Relaxed structures: In0.375Al0.625As/GaAs0.5625Sb0.4375 on InP(001)

Each layer is strained to the substrate's lattice, and an alloy is one quasirandom cell.

A superlattice of the two layers (Al15As39Ga24In9Sb9), relaxed in r2SCAN:
96
Lattice="8.3226 0 0 0 8.3226 0 0 0 34.7067" pbc="T T T"
Al 0.018 4.191 0.619
In 8.315 8.288 0.623
Al 4.165 0.056 0.665
Al 4.143 4.115 0.682
As 2.068 4.253 2.023
As 6.254 4.256 1.99
As 2.181 8.235 2.106
As 6.139 8.239 2.114
In 2.098 2.109 3.547
In 6.225 2.122 3.539
Al 2.113 6.215 3.526
Al 6.208 6.209 3.517
As 8.32 6.241 4.843
As 4.163 6.128 4.958
As 8.32 2.076 5.06
As 4.164 2.186 5.138
In 0 4.213 6.534
Al 4.161 4.196 6.52
In 4.162 8.28 6.521
In 8.32 8.265 6.535
As 2.194 4.181 8.008
As 6.128 4.181 8.008
As 2.085 8.316 8.123
As 6.237 8.316 8.123
Al 2.114 2.119 9.416
Al 6.208 2.117 9.414
Al 2.116 6.215 9.412
Al 6.207 6.217 9.409
As 8.321 2.196 10.735
As 8.32 6.13 10.686
As 4.164 6.246 10.807
As 4.163 2.084 10.858
Al 4.169 4.198 12.199
Al 8.315 4.194 12.188
In 0.003 8.297 12.177
Al 4.161 8.292 12.213
As 2.081 4.27 13.533
As 6.242 4.263 13.571
As 2.176 8.227 13.66
As 6.149 8.223 13.655
In 2.114 2.132 15.054
In 6.213 2.102 15.082
Al 2.092 6.202 15.07
Al 6.23 6.222 15.091
As 0.011 6.217 16.457
As 4.149 6.203 16.489
As 0.015 2.1 16.589
As 4.15 2.109 16.678
Ga 0.078 8.305 17.847
Ga 0 4.171 17.937
Ga 4.077 8.275 17.898
Ga 4.163 4.204 17.997
As 2.06 4.172 19.327
As 2.058 8.31 19.308
As 6.266 4.166 19.373
Sb 6.26 8.3 19.359
Ga 2.072 2.083 20.702
Ga 2.009 6.239 20.683
Ga 6.248 2.158 20.835
Ga 6.346 6.142 20.831
As 0.049 2.094 22.157
As 4.108 2.096 22.16
As 0.068 6.224 22.194
Sb 4.124 6.229 22.233
Ga 0.088 0.01 23.544
Ga 0.105 4.147 23.565
Ga 4.061 0.125 23.652
Ga 4.046 4.039 23.67
As 2.039 0.036 25.07
Sb 6.271 0.043 25.086
As 2.041 4.121 25.077
Sb 6.269 4.119 25.092
Ga 2.071 6.228 26.408
Ga 1.984 2.092 26.511
Ga 6.239 6.246 26.602
Ga 6.367 2.077 26.715
As 0.073 2.098 28.083
Sb 4.117 2.081 28.074
Sb 0.053 6.231 28.088
Sb 4.098 6.232 28.086
Ga 0.116 0.118 29.527
Ga 4.03 0.007 29.643
Ga 0.034 4.05 29.599
Ga 4.137 4.142 29.674
Sb 6.274 0.036 31.017
As 2.065 4.114 31.039
As 6.263 4.101 30.995
As 2.032 0.044 31.075
Ga 6.35 6.125 32.388
Ga 1.986 6.221 32.353
Ga 2.085 2.103 32.516
Ga 6.231 2.172 32.558
As 0.015 6.13 33.814
Sb 4.159 6.232 33.828
As 0.007 2.185 33.902
As 4.149 2.1 33.966
